Relaxed surfaces of CuHg2BS4 (I-4)

Miller indices refer to the conventional cell with roughly a = 5.5 Å, c = 10.3 Å. A slab's termination, or an adsorbate's site, needn't be the most stable one. Unless it was free, the lattice is the bulk crystal's, which may come from another functional.

A (100) slab (4 B, 4 Cu, 8 Hg and 16 S atoms), relaxed in r2SCAN:
32
Lattice="5.4951 0 0 0 10.1881 0 0 0 25.4544" pbc="T T F"
S 1.28 2.138 6.25
Hg 2.689 0.453 7.001
S 4.129 8.915 7.722
Hg 1.274 3.125 8.372
Cu 5.488 0.071 9.058
B 3.142 8.097 9.063
S 3.871 6.544 9.653
S 1.635 8.891 9.714
S 4.49 1.791 10.047
S 1.08 4.1 10.488
Cu 2.887 5.322 11.315
Hg 2.874 0.414 11.367
B 5.488 2.802 11.397
Hg 5.488 7.522 11.383
S 4.241 3.857 12.455
S 0.92 1.519 12.553
S 1.828 6.613 12.901
S 4.002 8.951 12.999
Cu 5.355 0.228 14.14
Hg 2.755 2.428 14.072
Hg 5.368 5.508 14.087
B 2.754 7.896 14.057
S 1.667 9.194 14.966
S 3.752 6.885 15.407
S 1.113 3.797 15.74
S 4.371 1.45 15.802
B 5.1 3.003 16.392
Cu 2.755 5.165 16.396
Hg 1.474 8.219 17.082
S 4.114 3.821 17.733
Hg 0.058 5.547 18.453
S 1.467 7.232 19.204

A (102) slab (6 B, 6 Cu, 12 Hg and 24 S atoms), relaxed in r2SCAN with the first 16 atoms held:
48
Lattice="5.4951 0 0 0 14.986 0 0 0 24.0236" pbc="T T F"
S 1.536 5.263 10.806
S 0.982 8.996 11.13
Hg 0 3.18 11.156
Cu 0 6.926 11.156
B 0 10.673 11.156
Hg 0 14.419 11.156
S 1.766 1.265 11.35
S 1.212 12.181 11.339
S 4.283 10.741 12.674
B 2.748 1.165 13.024
Hg 2.748 4.911 13.024
Hg 2.748 8.658 13.024
Cu 2.748 12.404 13.024
S 3.729 14.474 12.997
S 3.959 2.673 13.207
S 4.514 6.743 13.218
S 1.348 9.222 6.886
S 1.112 13.132 7.256
S 1.298 1.139 7.435
S 1.835 5.34 7.573
Cu 0.528 11.063 7.79
Hg 0.357 3.389 7.854
Hg 0.065 7.411 7.85
B 0.336 14.656 7.924
S 4.29 14.75 8.927
Hg 2.595 9.063 9.067
Hg 2.735 12.545 9.15
Cu 2.749 1.481 9.226
S 3.739 3.522 9.245
B 2.73 5.205 9.245
S 3.869 6.76 9.516
S 4.531 10.759 9.472
S 1.556 1.304 14.581
Hg 0.106 14.231 14.834
S 0.966 4.947 14.887
B 5.49 6.647 14.928
S 1.238 8.147 15.033
Hg 5.353 10.206 14.978
S 1.663 12.16 15.022
Cu 5.319 2.924 15.07
Cu 3.091 8.506 16.184
B 3.029 12.098 16.232
Hg 3.021 4.712 16.35
Hg 3.263 0.844 16.492
S 4.47 6.793 16.514
S 3.691 10.525 16.875
S 3.979 13.508 16.909
S 4.399 2.854 17.159

A (110) slab (3 B, 3 Cu, 6 Hg and 12 S atoms), relaxed in r2SCAN with the first 8 atoms held:
24
Lattice="6.4068 0 0 -1.6938 6.1789 0 0 0 24.4087" pbc="T T F"
S 4.737 3.922 10.956
Cu 0 0 11.348
Hg 2.357 3.089 11.348
S 2.183 0.574 11.74
S 5.066 0.53 13.128
B 3.203 0 13.29
Hg -0.847 3.089 13.29
S 1.491 4.243 13.453
S 2.422 0.9 6.787
Hg -1.016 5.614 7.361
S 4.527 3.462 7.853
Cu 2.371 2.698 8
Hg 3.382 0.235 9.101
S 0.982 3.771 9.299
B 5.565 3.038 9.411
S 5.691 1.127 9.518
S 2.403 0.868 14.845
Hg -1.623 6.133 15.137
Cu 2.34 3.143 15.297
S 4.572 3.632 15.758
B -0.595 2.774 16.786
Hg 1.763 5.772 16.767
S 1.069 3.391 17.28
S 5.571 1.058 17.412

A (103) slab (8 B, 8 Cu, 16 Hg and 32 S atoms), relaxed in r2SCAN with the first 22 atoms held:
64
Lattice="10.0717 0 0 2.9981 10.5733 0 0 0 25.6955" pbc="T T F"
S 4.728 2.775 10.739
S 6.227 8.061 10.739
Cu 6.652 3.826 11.403
Cu 8.151 9.112 11.403
S 8.343 2.326 11.776
S 9.842 7.612 11.776
B 10.189 2.823 12.126
B 11.688 8.109 12.126
S 1.176 1.263 12.596
S 2.675 6.55 12.596
Hg 3.654 1.82 12.848
Hg 5.153 7.106 12.848
S 6.365 4.927 13.391
S 7.864 10.214 13.391
Hg 7.191 0.817 13.57
S 10.302 4.05 13.628
Hg 8.69 6.104 13.57
S 11.802 9.336 13.628
Cu 2.155 5.101 14.292
Cu 3.654 10.387 14.292
S 3.846 3.601 14.665
S 5.345 8.888 14.665
S 9.418 1.338 7.532
Hg 7.252 2.282 7.513
S 4.929 2.436 7.546
S 6.849 7.435 7.557
S 10.752 6.983 7.709
Hg 6.075 9.618 7.797
Hg 9.408 8.84 8.354
S 4.343 6.19 8.652
S 2.678 1.086 8.929
Cu 0.74 2.28 8.912
Cu 2.497 7.342 8.897
B 4.579 1.607 9.193
B 6.097 6.739 9.209
Hg 9.507 5.86 9.59
S 7.141 5.201 9.655
S 5.747 0.119 9.776
Hg 8.54 0.679 9.87
Hg 3.129 4.898 10.384
S 10.863 3.743 10.547
S 12.374 8.911 10.514
Hg 4.633 10.025 10.852
B 5.697 4.14 15.004
B 7.166 9.422 14.989
S 6.797 2.576 15.443
S 8.197 7.863 15.495
Hg 10.566 8.586 15.695
Hg 9.28 3.078 15.798
S 11.74 6.253 16.263
S 4.287 0.204 16.391
S 0.373 0.883 16.368
Hg 4.157 7.064 16.401
S 5.756 5.155 16.634
Cu 7.781 6.06 16.648
Cu 6.421 0.804 16.693
Hg 3.214 3.302 16.952
B 12.578 10.291 17.462
B 11.057 5.131 17.583
S 9.268 4.853 17.715
Hg 5.605 9.867 17.746
S 10.806 10.087 17.795
S 3.498 9.035 18.417
S 1.992 4.152 18.763
